Relaxed surfaces of LaBa2Cu2CoO7 (Ima2)

Miller indices refer to the conventional cell with roughly a = 23.7 Å, b = 5.6 Å, c = 5.5 Å. A slab's termination, or an adsorbate's site, needn't be the most stable one. Unless it was free, the lattice is the bulk crystal's, which may come from another functional.

A (611) slab (16 Ba, 8 Co, 16 Cu, 8 La and 56 O atoms, net moment 0.1 μB), relaxed in r2SCAN with the first 42 atoms held:
104
Lattice="7.909 0 0 -0.0993 16.8767 0 0 0 26.9245" pbc="T T F"
O 3.869 8.05 11.806
O 7.82 8.088 11.828
Cu 1.893 8.163 11.908
Cu 5.841 8.165 11.9
Ba 3.854 10.965 11.886
Ba 7.811 10.968 11.894
Co 5.528 14.08 12.033
La 3.881 5.559 12.113
La 7.835 5.558 12.112
Ba 3.922 0.155 12.328
Ba 7.874 0.163 12.331
Cu 1.926 2.949 12.315
Cu 5.874 2.957 12.314
Co 2.003 13.772 12.345
O 7.854 3.032 12.392
O 3.901 3.054 12.43
O 3.831 13.494 12.623
O 1.734 15.361 13.147
O 1.897 6.666 13.204
O 5.86 6.697 13.235
O 6.004 15.14 13.399
O 1.189 12.601 13.526
O 5.72 10.177 13.575
O 5.893 1.641 13.797
O 1.929 1.671 13.829
O 2.088 9.921 13.804
O 3.898 5.307 14.64
O 7.856 5.268 14.619
Cu 1.919 5.383 14.713
Cu 5.88 5.382 14.721
Ba 3.89 8.186 14.707
Ba 7.841 8.184 14.699
Co 1.607 11.298 14.846
La 3.914 2.777 14.925
La 7.868 2.778 14.926
Cu 1.952 0.175 15.127
Cu 5.913 0.168 15.128
Ba 7.81 14.25 15.141
Ba 3.853 14.258 15.144
O 3.932 0.251 15.204
O 7.888 0.272 15.242
Co 5.99 10.99 15.157
O 5.753 15.407 8.131
O 1.709 1.685 8.187
O 1.882 7.386 8.55
O 5.838 7.366 8.533
O 2.14 15.551 8.808
O 7.832 10.993 9.018
O 3.86 11.014 9.076
Ba 3.937 13.845 9.115
Ba -0.049 14.012 9.058
Co 1.62 0.264 9.234
La 3.869 8.36 9.258
La 7.81 8.361 9.252
Cu 1.875 10.993 9.255
Cu 5.866 11.014 9.292
Co 5.857 16.607 9.388
Ba 3.663 2.949 9.452
Ba 7.734 2.922 9.549
Cu 1.881 5.84 9.598
Cu 5.836 5.83 9.6
O 3.86 5.802 9.688
O 7.813 5.791 9.685
O 7.721 16.705 9.681
O 5.567 1.39 10.007
O 5.835 9.501 10.54
O 1.878 9.534 10.579
O 1.713 13.028 10.742
O 2.089 1.133 10.802
O 5.25 15.488 10.791
O 6.017 12.789 10.87
O 1.882 4.395 10.952
O 5.853 4.425 10.988
O 7.827 10.686 15.476
O 5.734 12.537 16.049
O 1.939 3.984 16.122
O 5.897 3.966 16.114
O 2.122 12.326 16.219
O 5.077 9.781 16.284
O 1.866 15.702 16.457
O 5.808 15.733 16.491
O 6.072 7.086 16.697
O 1.785 7.157 16.652
O 3.926 2.57 17.36
O 7.878 2.595 17.365
Ba -0.032 5.383 17.4
Ba 3.963 5.386 17.387
Cu 1.948 2.529 17.463
Cu 5.903 2.522 17.466
Co 5.591 8.559 17.712
Cu 1.899 14.305 17.85
Cu 5.84 14.313 17.845
La 3.841 16.871 17.78
La 7.788 16.87 17.777
Co 2.388 8.345 17.856
Ba -0.004 11.486 17.946
Ba 4 11.501 17.959
O 7.82 14.273 18.02
O 3.867 14.301 18.079
O 3.981 7.795 18.4
O 1.945 9.937 18.353
O 1.951 0.98 18.502
O 5.913 0.986 18.52
O 6.107 9.822 18.77

A (411) slab (16 Ba, 8 Co, 16 Cu, 8 La and 56 O atoms, net moment 0.8 μB), relaxed in r2SCAN with the first 42 atoms held:
104
Lattice="7.909 0 0 3.888 14.373 0 0 0 29.75" pbc="T T F"
Co 5.594 8.337 12.23
Co 9.978 8.096 12.596
Ba 3.919 5.254 12.695
Ba 7.877 5.258 12.702
O 3.896 7.878 12.923
O 9.709 9.812 13.071
O 5.859 13.034 13.092
O 9.805 13.07 13.117
O 3.935 2.379 13.187
O 7.886 2.421 13.201
Cu 1.958 2.511 13.265
Cu 5.906 2.511 13.257
O 6.07 9.644 13.362
O 9.164 7.179 13.983
La 7.835 14.37 13.976
La 11.789 14.369 13.975
O 5.786 4.811 14.505
Cu 5.879 11.85 14.685
O 3.898 11.947 14.743
Cu 9.827 11.857 14.682
O 1.962 1.296 14.829
O 2.154 4.605 14.78
O 7.854 11.975 14.776
O 5.926 1.333 14.853
Ba 3.919 9.12 15.245
Ba 7.876 9.112 15.245
Co 1.672 6.16 15.533
Co 6.056 5.919 15.898
Ba 3.955 3.081 16.005
Ba 7.907 3.077 15.998
O 7.884 5.701 16.226
O 5.787 7.635 16.374
O 5.883 10.893 16.419
O 9.847 10.857 16.394
O 3.964 0.244 16.504
O 7.922 0.202 16.49
Cu 1.985 0.333 16.56
Cu 5.946 0.333 16.568
O 2.148 7.467 16.665
O 5.242 5.002 17.285
La 3.913 12.193 17.279
La 7.867 12.191 17.278
O 5.816 8.746 8.303
O 9.939 8.751 8.4
Ba 3.887 13.411 8.928
Co 9.447 10.223 9.172
Ba 7.867 7.308 9.29
Ba 3.887 7.343 9.369
Co 5.914 10.062 9.403
O 3.931 4.607 9.848
O 7.885 4.598 9.846
O 7.781 9.931 9.77
O 1.853 0.947 9.947
O 6.029 0.939 9.94
O 5.599 11.726 9.856
O 10.167 11.667 9.873
Cu 1.964 4.632 9.984
Cu 5.893 4.622 9.98
La 3.938 2.106 10.614
La 7.89 2.268 10.715
O 4.925 9.268 10.741
O 9.708 7.005 11.188
O 6.164 6.837 11.447
Cu 5.862 14.104 11.422
Cu 9.805 14.114 11.427
O 3.877 14.083 11.476
O 7.834 14.208 11.531
O 1.982 3.497 11.647
O 5.867 3.466 11.623
Ba 7.829 11.407 11.893
Ba 3.859 11.257 12
O 1.897 2.502 17.898
Cu 5.89 9.694 17.992
Cu 9.86 9.696 17.996
O 6.097 2.348 18.131
O 3.92 9.84 18.121
O 7.877 9.831 18.083
O 5.905 13.607 18.204
O 9.829 13.572 18.189
Ba 7.88 7.019 18.494
Ba 3.905 6.889 18.66
Co 5.655 3.962 18.85
Ba 4.01 0.847 19.194
Ba 8 0.893 19.242
Co 2.21 3.571 19.36
O 1.716 5.276 19.477
O 3.987 3.476 19.569
O 5.917 8.636 19.577
O 9.835 8.667 19.589
O 3.922 12.522 19.707
O 7.875 12.491 19.716
Cu 5.901 12.473 19.819
Cu 9.853 12.468 19.816
O 6.345 5.185 19.921
La 3.931 10.091 20.63
La 7.883 10.063 20.632
O 1.328 2.726 20.667
Cu 5.889 7.574 21.229
O 5.916 11.181 21.162
O 9.846 11.184 21.168
Cu 9.92 7.653 21.274
O 7.931 7.547 21.424
O 3.936 7.727 21.374
Ba 8.134 4.922 21.585

A (611) slab (16 Ba, 8 Co, 16 Cu, 8 La and 56 O atoms, net moment 2.3 μB), relaxed in r2SCAN with the first 43 atoms held:
104
Lattice="7.909 0 0 -0.0993 16.8767 0 0 0 27.0019" pbc="T T F"
O 3.869 8.05 11.757
O 7.82 8.088 11.779
Ba 3.854 10.965 11.837
Ba 7.811 10.968 11.845
Cu 1.893 8.163 11.859
Cu 5.841 8.165 11.851
Co 5.528 14.08 11.984
La 3.881 5.559 12.064
La 7.835 5.558 12.063
Ba 3.922 0.155 12.279
Ba 7.874 0.163 12.282
Cu 1.926 2.949 12.266
Cu 5.874 2.957 12.265
O 7.854 3.032 12.342
Co 2.003 13.772 12.296
O 3.901 3.054 12.38
O 3.831 13.494 12.574
O 1.734 15.361 13.098
O 1.897 6.666 13.155
O 5.86 6.697 13.186
O 6.004 15.14 13.35
O 5.72 10.177 13.526
O 1.189 12.601 13.476
O 5.893 1.641 13.748
O 1.929 1.671 13.78
O 2.088 9.921 13.754
O 3.898 5.307 14.591
O 7.856 5.268 14.57
Ba 7.841 8.184 14.65
Cu 1.919 5.383 14.664
Cu 5.88 5.382 14.672
Ba 3.89 8.186 14.658
Co 1.607 11.298 14.797
La 3.914 2.777 14.876
La 7.868 2.778 14.877
Cu 1.952 0.175 15.078
Cu 5.913 0.168 15.079
Co 5.99 10.99 15.108
Ba 7.81 14.25 15.092
Ba 3.853 14.258 15.094
O 3.932 0.251 15.155
O 7.888 0.272 15.193
O 7.818 10.712 15.387
O 5.781 15.291 8.103
O 2.045 15.328 8.328
O 5.858 7.348 8.473
O 1.897 7.354 8.49
O 7.83 10.902 8.915
Ba 7.81 13.706 8.875
O 3.867 10.939 8.976
Cu 1.89 10.904 9.112
Cu 5.851 10.908 9.131
Ba 3.898 13.742 9.053
La 3.88 8.341 9.216
La 7.827 8.348 9.213
Co 1.511 16.636 9.305
Co 5.9 16.449 9.393
Ba 3.911 2.982 9.539
Cu 1.903 5.802 9.524
Cu 5.863 5.805 9.519
Ba 7.834 2.931 9.611
O 3.885 5.746 9.622
O 7.837 5.715 9.618
O 7.76 16.24 9.81
O 5.797 1.304 9.999
O 2.076 1.246 10.186
O 1.884 9.514 10.527
O 5.835 9.484 10.495
O 1.705 13.054 10.684
O 4.976 15.44 10.726
O 6.063 12.797 10.849
O 1.911 4.354 10.869
O 5.867 4.359 10.867
O 1.954 3.946 16.045
O 5.872 3.925 16.018
O 5.69 12.533 15.962
O 1.823 7.222 16.228
O 5.189 9.782 16.205
O 2.113 12.305 16.185
O 1.866 15.685 16.405
O 5.802 15.713 16.441
O 6.181 7.097 16.633
O 3.923 2.527 17.302
O 7.877 2.537 17.29
Cu 1.946 2.499 17.394
Cu 5.901 2.507 17.39
Ba 0.062 5.405 17.446
Ba 3.912 5.4 17.437
Co 5.699 8.555 17.582
Cu 5.812 14.254 17.749
La 3.838 16.863 17.741
La 7.782 16.859 17.732
Cu 1.899 14.252 17.752
Co 2.181 8.006 17.897
O 3.97 7.978 17.936
Ba 3.876 11.268 17.912
Ba -0.026 11.427 17.91
O 7.807 14.224 17.932
O 3.856 14.229 18.011
O 1.77 9.714 18.137
O 1.95 0.956 18.445
O 5.908 0.974 18.458
O 6.083 9.793 18.711
O 1.737 6.617 18.878

A (211) slab (12 Ba, 6 Co, 12 Cu, 6 La and 42 O atoms, net moment 0.3 μB), relaxed in r2SCAN with the first 32 atoms held:
78
Lattice="7.909 0 0 -0.0336 12.6349 0 0 0 27.0724" pbc="T T F"
O 0.013 0.853 11.433
O 3.964 0.897 11.435
Cu 1.985 0.999 11.466
Cu 5.946 1.001 11.474
Ba -0.003 7.898 11.657
Ba 3.955 7.89 11.658
O 1.864 3.545 12.069
O 1.962 9.916 12.327
O 5.925 9.875 12.312
O 6.141 3.418 12.388
Co 5.66 5.116 12.708
La -0.009 11.395 12.816
La 3.946 11.394 12.816
Co 2.134 4.979 13.124
O 1.866 6.759 13.135
O 5.95 0.237 13.3
O 2.004 0.279 13.314
O 3.962 4.854 13.497
O 6.136 6.673 13.459
Ba 0.034 2.267 13.969
Ba 3.985 2.261 13.963
Cu 5.945 9.148 14.16
Cu 1.984 9.154 14.155
O 0.011 9.293 14.215
O 3.964 9.257 14.191
O 1.32 4.456 14.703
O 3.967 12.25 15.19
O 0.009 12.294 15.192
Cu 1.991 12.397 15.231
Cu 5.939 12.395 15.223
Ba 0.033 6.652 15.415
Ba 3.984 6.66 15.414
Ba 3.953 9.16 8.114
O 5.846 4.689 8.65
O 2.093 11.162 8.636
O 5.797 11.17 8.637
O 2.17 4.731 8.792
La -0.013 12.414 9.125
La 3.974 0.002 9.196
Co 1.602 6.3 9.192
Co 5.986 6.163 9.464
O 5.666 7.891 9.541
O 1.942 1.357 9.565
O 5.983 1.378 9.582
O 2.303 7.878 9.571
O 7.848 6.104 9.819
Ba 0.032 3.42 10.051
Ba 3.957 3.505 10.119
Cu 1.967 10.382 10.401
Cu 5.929 10.376 10.398
O 3.949 10.504 10.462
O -0.006 10.552 10.489
O 5.09 5.669 10.996
O 5.892 2.273 15.923
O 2.022 8.679 16.011
O 5.93 8.719 16.014
O 2.185 2.146 16.205
Co 1.727 3.874 16.496
La 0.031 10.106 16.67
La 3.974 10.105 16.69
O 5.746 5.339 16.793
O 1.993 11.714 17.009
O 5.959 11.75 17.011
Co 6.22 3.644 17.094
O 2.422 5.344 17.207
O 0.082 3.586 17.34
Ba 0.086 0.933 17.615
Ba 4.086 0.994 17.646
O 0.038 7.977 17.84
Cu 1.984 7.852 17.851
Cu 6.025 7.95 17.875
O 4.032 7.858 17.978
O 5.323 3.143 18.561
Ba 4.202 5.448 18.93
O 0.03 11.244 18.91
O 3.982 11.217 18.892
Cu 5.965 11.146 18.961
Cu 2.005 11.158 18.96

A (811) slab (20 Ba, 10 Co, 20 Cu, 10 La and 70 O atoms, net moment 2.6 μB), relaxed in r2SCAN with the first 52 atoms held:
130
Lattice="7.909 0 0 3.8223 19.8585 0 0 0 29.3137" pbc="T T F"
O 7.852 0.527 12.209
Ba 3.887 4.078 12.422
Ba 7.844 4.071 12.418
O 5.654 16.967 12.681
Cu 1.886 6.847 12.801
Cu 5.847 6.839 12.801
O 3.866 6.911 12.888
O 7.822 6.926 12.929
O 9.931 16.682 12.871
O 5.755 2.302 12.992
La 3.848 9.45 12.969
La 7.803 9.451 12.971
O 3.832 11.995 13.046
O 7.79 11.96 13.019
O 9.032 19.374 12.976
Cu 5.814 12.058 13.137
Cu 9.762 12.061 13.129
O 2.116 2.047 13.21
Ba 3.824 14.836 13.52
Ba 7.775 14.835 13.511
O 1.906 5.334 14.083
O 5.851 5.359 14.118
Co 9.45 17.897 14.098
O 5.818 10.392 14.207
O 9.782 10.419 14.242
Co 5.925 17.548 14.363
O 7.752 17.234 14.599
Ba 3.922 0.919 14.808
Ba 7.874 0.926 14.812
O 9.642 13.815 15.071
Cu 1.926 3.687 15.191
Cu 5.874 3.695 15.191
O 3.901 3.775 15.319
O 7.854 3.759 15.279
O 6.009 13.53 15.262
La 3.881 6.299 15.361
La 7.835 6.298 15.36
O 3.869 8.808 15.41
O 7.82 8.843 15.436
O 5.11 16.222 15.366
O 5.656 19.008 15.382
Cu 1.893 8.906 15.527
Cu 5.841 8.909 15.519
O 9.926 18.753 15.6
Ba 3.854 11.683 15.902
Ba 7.811 11.684 15.91
O 1.929 2.207 16.509
O 5.893 2.182 16.473
Co 5.528 14.745 16.489
O 1.897 7.24 16.598
O 5.86 7.267 16.633
Co 9.912 14.397 16.753
O 1.88 2.932 8.024
O 6.091 2.903 8.38
Ba 3.942 1.445 8.817
Ba 7.939 1.366 8.915
Co 2.014 3.994 9.412
Co 5.617 4.177 9.463
O 5.81 11.758 9.668
O 9.776 11.753 9.653
O 3.883 3.781 9.82
Ba 7.808 7.327 10.097
O 5.754 0.154 10.246
O 1.758 5.594 10.217
Ba 3.842 7.224 10.178
O 5.987 19.842 10.423
Cu 5.817 10.08 10.491
Cu 9.783 10.078 10.482
La 3.834 12.628 10.549
La 7.794 12.616 10.55
O 6.022 5.494 10.582
O 3.844 9.972 10.567
O 7.803 10.017 10.581
O 3.823 15.235 10.625
O 1.227 2.736 10.654
O 7.778 15.283 10.665
Cu 5.798 15.186 10.799
Cu 9.751 15.181 10.802
Ba 3.744 17.924 11.27
Ba 7.726 17.972 11.261
O 1.876 8.444 11.602
O 5.828 8.456 11.616
Co 1.654 1.183 11.718
Co 6 0.861 11.928
O 5.806 13.585 11.996
O 9.75 13.559 11.964
O 3.811 14.114 17.001
Ba 3.811 17.664 17.215
Ba 7.755 17.666 17.219
O 5.747 10.517 17.327
Cu 1.942 0.575 17.58
Cu 5.898 0.567 17.579
O 3.92 0.619 17.69
O 7.876 0.623 17.73
O 2.184 10.33 17.719
O 9.117 13.054 17.666
La 3.904 3.21 17.805
La 7.862 3.208 17.807
O 3.892 5.776 17.766
O 7.847 5.779 17.774
O 9.583 15.818 17.776
Cu 1.918 5.731 17.922
Cu 5.871 5.725 17.931
O 6.032 15.548 18.005
Ba 3.988 8.561 18.273
Ba 7.834 8.568 18.258
O 5.778 18.907 18.735
O 9.707 18.924 18.766
O 1.928 4.063 18.903
O 5.882 4.052 18.896
Co 9.623 11.65 18.863
O 7.889 11.045 19.127
Co 6.101 11.068 19.094
O 5.682 12.721 19.569
Ba 7.794 14.303 19.563
Ba 3.899 14.465 19.602
Cu 5.815 17.304 19.849
O 5.669 9.545 19.858
Cu 9.719 17.315 19.856
O 3.805 17.199 20.021
O 3.911 2.487 20.085
O 7.866 2.494 20.086
O 10.012 12.722 20.146
O 7.772 17.167 20.099
La 3.922 0.077 20.202
La 7.872 0.07 20.196
Cu 1.932 2.646 20.211
Cu 5.889 2.645 20.212
O 1.938 0.985 21.024
O 5.894 0.99 21.035
